Relaxed structures from a DFT study of a single Ir adatom at a B step (with a triangular microfacet), with Sb in every second site of its edge, of Ir(111)

They can include metastable forms and reference structures, such as a clean host or a free molecule. Learned potentials proposed many of the starting structures, and made any amorphous part.

A clean slab (Ir94Sb2), relaxed in r2SCAN+rVV10 with the first 48 atoms held:
96
Lattice="10.8442 0 0 0 12.7159 0 0 0 24.9" pbc="T T F"
Ir 0 4.624 2
Ir 2.711 4.624 2
Ir 5.422 4.624 2
Ir 8.133 4.624 2
Ir 1.356 6.936 2.409
Ir 4.067 6.936 2.409
Ir 6.778 6.936 2.409
Ir 9.489 6.936 2.409
Ir 0 9.248 2.817
Ir 2.711 9.248 2.817
Ir 5.422 9.248 2.817
Ir 8.133 9.248 2.817
Ir 1.356 11.56 3.226
Ir 4.067 11.56 3.226
Ir 6.778 11.56 3.226
Ir 9.489 11.56 3.226
Ir 0 1.156 3.635
Ir 2.711 1.156 3.635
Ir 5.422 1.156 3.635
Ir 8.133 1.156 3.635
Ir 1.356 3.468 4.043
Ir 4.067 3.468 4.043
Ir 6.778 3.468 4.043
Ir 9.489 3.468 4.043
Ir 0 5.78 4.452
Ir 2.711 5.78 4.452
Ir 5.422 5.78 4.452
Ir 8.133 5.78 4.452
Ir 1.356 8.092 4.861
Ir 4.067 8.092 4.861
Ir 6.778 8.092 4.861
Ir 9.489 8.092 4.861
Ir 0 10.404 5.27
Ir 2.711 10.404 5.27
Ir 5.422 10.404 5.27
Ir 8.133 10.404 5.27
Ir 1.356 0 5.678
Ir 4.067 0 5.678
Ir 6.778 0 5.678
Ir 9.489 0 5.678
Ir 0 2.312 6.087
Ir 2.711 2.312 6.087
Ir 5.422 2.312 6.087
Ir 8.133 2.312 6.087
Ir 1.356 4.624 6.496
Ir 4.067 4.624 6.496
Ir 6.778 4.624 6.496
Ir 9.489 4.624 6.496
Ir 0.001 6.93 6.878
Ir 2.71 6.93 6.878
Ir 5.423 6.93 6.878
Ir 8.132 6.93 6.878
Ir 1.356 9.239 7.296
Ir 4.067 9.235 7.3
Ir 6.778 9.239 7.296
Ir 9.489 9.235 7.3
Ir 2.714 11.559 7.686
Ir 5.419 11.559 7.686
Ir 8.136 11.559 7.686
Ir 10.841 11.559 7.686
Ir 1.356 1.139 8.102
Ir 4.067 1.144 8.113
Ir 6.778 1.139 8.102
Ir 9.489 1.144 8.113
Ir 2.715 3.445 8.501
Ir 5.418 3.445 8.501
Ir 8.137 3.445 8.501
Ir 10.84 3.445 8.501
Ir 1.356 5.78 8.916
Ir 4.067 5.782 8.924
Ir 6.778 5.78 8.916
Ir 9.489 5.782 8.924
Ir 0.01 8.14 9.38
Ir 2.701 8.14 9.38
Ir 5.432 8.14 9.38
Ir 8.124 8.14 9.38
Ir 4.067 10.427 9.696
Ir 9.489 10.427 9.696
Ir 1.356 10.452 9.71
Ir 6.778 10.452 9.71
Ir 0.002 0.001 10.108
Ir 2.71 0.001 10.108
Ir 5.424 0.001 10.108
Ir 8.132 0.001 10.108
Ir 1.356 2.285 10.511
Ir 4.067 2.32 10.507
Ir 6.778 2.285 10.511
Ir 9.489 2.32 10.507
Ir 0.039 4.542 10.908
Ir 2.672 4.542 10.908
Ir 5.461 4.542 10.908
Ir 8.094 4.542 10.908
Ir 1.356 6.824 11.284
Ir 6.778 6.824 11.284
Sb 4.067 6.896 11.588
Sb 9.489 6.896 11.588

A clean slab (Ir94Sb2), relaxed in PBEsol with the first 48 atoms held:
96
Lattice="10.834 0 0 0 12.704 0 0 0 24.8766" pbc="T T F"
Ir 0 4.62 1.998
Ir 2.708 4.62 1.998
Ir 5.417 4.62 1.998
Ir 8.125 4.62 1.998
Ir 1.354 6.929 2.406
Ir 4.063 6.929 2.406
Ir 6.771 6.929 2.406
Ir 9.48 6.929 2.406
Ir 0 9.239 2.815
Ir 2.708 9.239 2.815
Ir 5.417 9.239 2.815
Ir 8.125 9.239 2.815
Ir 1.354 11.549 3.223
Ir 4.063 11.549 3.223
Ir 6.771 11.549 3.223
Ir 9.48 11.549 3.223
Ir 0 1.155 3.631
Ir 2.708 1.155 3.631
Ir 5.417 1.155 3.631
Ir 8.125 1.155 3.631
Ir 1.354 3.465 4.04
Ir 4.063 3.465 4.04
Ir 6.771 3.465 4.04
Ir 9.48 3.465 4.04
Ir 0 5.775 4.448
Ir 2.708 5.775 4.448
Ir 5.417 5.775 4.448
Ir 8.125 5.775 4.448
Ir 1.354 8.084 4.856
Ir 4.063 8.084 4.856
Ir 6.771 8.084 4.856
Ir 9.48 8.084 4.856
Ir 0 10.394 5.265
Ir 2.708 10.394 5.265
Ir 5.417 10.394 5.265
Ir 8.125 10.394 5.265
Ir 1.354 0 5.673
Ir 4.063 0 5.673
Ir 6.771 0 5.673
Ir 9.48 0 5.673
Ir 0 2.31 6.081
Ir 2.708 2.31 6.081
Ir 5.417 2.31 6.081
Ir 8.125 2.31 6.081
Ir 1.354 4.62 6.49
Ir 4.063 4.62 6.49
Ir 6.771 4.62 6.49
Ir 9.48 4.62 6.49
Ir 0.001 6.924 6.874
Ir 2.708 6.924 6.874
Ir 5.418 6.924 6.874
Ir 8.125 6.924 6.874
Ir 1.354 9.231 7.29
Ir 4.063 9.226 7.293
Ir 6.771 9.231 7.29
Ir 9.48 9.226 7.293
Ir 2.711 11.549 7.679
Ir 5.414 11.549 7.679
Ir 8.128 11.549 7.679
Ir 10.831 11.549 7.679
Ir 1.354 1.14 8.094
Ir 4.063 1.144 8.102
Ir 6.771 1.14 8.094
Ir 9.48 1.144 8.102
Ir 2.713 3.443 8.493
Ir 5.413 3.443 8.493
Ir 8.13 3.443 8.493
Ir 10.83 3.443 8.493
Ir 1.354 5.772 8.906
Ir 4.063 5.775 8.917
Ir 6.771 5.772 8.906
Ir 9.48 5.775 8.917
Ir 0.011 8.131 9.369
Ir 2.698 8.131 9.369
Ir 5.428 8.131 9.369
Ir 8.115 8.131 9.369
Ir 1.354 10.442 9.698
Ir 4.063 10.418 9.686
Ir 6.771 10.442 9.698
Ir 9.48 10.418 9.686
Ir 0.001 0.001 10.096
Ir 2.708 0.001 10.096
Ir 5.418 0.001 10.096
Ir 8.125 0.001 10.096
Ir 1.354 2.282 10.499
Ir 4.063 2.313 10.495
Ir 6.771 2.282 10.499
Ir 9.48 2.313 10.495
Ir 0.039 4.534 10.898
Ir 2.67 4.534 10.898
Ir 5.456 4.534 10.898
Ir 8.087 4.534 10.898
Ir 1.354 6.813 11.272
Ir 6.771 6.813 11.272
Sb 4.063 6.886 11.578
Sb 9.48 6.886 11.578

A clean slab (Ir94Sb2), relaxed in RPBE with the first 48 atoms held:
96
Lattice="10.9924 0 0 0 12.8898 0 0 0 25.2404" pbc="T T F"
Ir 0 4.687 2.027
Ir 2.748 4.687 2.027
Ir 5.496 4.687 2.027
Ir 8.244 4.687 2.027
Ir 1.374 7.031 2.442
Ir 4.122 7.031 2.442
Ir 6.87 7.031 2.442
Ir 9.618 7.031 2.442
Ir 0 9.374 2.856
Ir 2.748 9.374 2.856
Ir 5.496 9.374 2.856
Ir 8.244 9.374 2.856
Ir 1.374 11.718 3.27
Ir 4.122 11.718 3.27
Ir 6.87 11.718 3.27
Ir 9.618 11.718 3.27
Ir 0 1.172 3.685
Ir 2.748 1.172 3.685
Ir 5.496 1.172 3.685
Ir 8.244 1.172 3.685
Ir 1.374 3.515 4.099
Ir 4.122 3.515 4.099
Ir 6.87 3.515 4.099
Ir 9.618 3.515 4.099
Ir 0 5.859 4.513
Ir 2.748 5.859 4.513
Ir 5.496 5.859 4.513
Ir 8.244 5.859 4.513
Ir 1.374 8.203 4.927
Ir 4.122 8.203 4.927
Ir 6.87 8.203 4.927
Ir 9.618 8.203 4.927
Ir 0 10.546 5.342
Ir 2.748 10.546 5.342
Ir 5.496 10.546 5.342
Ir 8.244 10.546 5.342
Ir 1.374 0 5.756
Ir 4.122 0 5.756
Ir 6.87 0 5.756
Ir 9.618 0 5.756
Ir 0 2.344 6.17
Ir 2.748 2.344 6.17
Ir 5.496 2.344 6.17
Ir 8.244 2.344 6.17
Ir 1.374 4.687 6.585
Ir 4.122 4.687 6.585
Ir 6.87 4.687 6.585
Ir 9.618 4.687 6.585
Ir 0.001 7.023 6.971
Ir 2.748 7.023 6.971
Ir 5.497 7.023 6.971
Ir 8.244 7.023 6.971
Ir 1.374 9.364 7.394
Ir 4.122 9.359 7.397
Ir 6.87 9.364 7.394
Ir 9.618 9.359 7.397
Ir 2.751 11.718 7.786
Ir 5.493 11.718 7.786
Ir 8.248 11.718 7.786
Ir 10.989 11.718 7.786
Ir 1.374 1.157 8.209
Ir 4.122 1.161 8.219
Ir 6.87 1.157 8.209
Ir 9.618 1.161 8.219
Ir 2.753 3.493 8.613
Ir 5.492 3.493 8.613
Ir 8.249 3.493 8.613
Ir 10.988 3.493 8.613
Ir 1.374 5.859 9.035
Ir 4.122 5.861 9.045
Ir 6.87 5.859 9.035
Ir 9.618 5.861 9.045
Ir 0.01 8.253 9.508
Ir 2.738 8.253 9.508
Ir 5.507 8.253 9.508
Ir 8.234 8.253 9.508
Ir 1.374 10.597 9.836
Ir 4.122 10.571 9.823
Ir 6.87 10.597 9.836
Ir 9.618 10.571 9.823
Ir 0.002 -0.001 10.242
Ir 2.747 -0.001 10.242
Ir 5.498 -0.001 10.242
Ir 8.243 -0.001 10.242
Ir 4.122 2.349 10.647
Ir 9.618 2.349 10.647
Ir 1.374 2.313 10.651
Ir 6.87 2.313 10.651
Ir 0.041 4.597 11.056
Ir 2.707 4.597 11.056
Ir 5.537 4.597 11.056
Ir 8.203 4.597 11.056
Ir 1.374 6.908 11.436
Ir 6.87 6.908 11.436
Sb 4.122 6.98 11.764
Sb 9.618 6.98 11.764
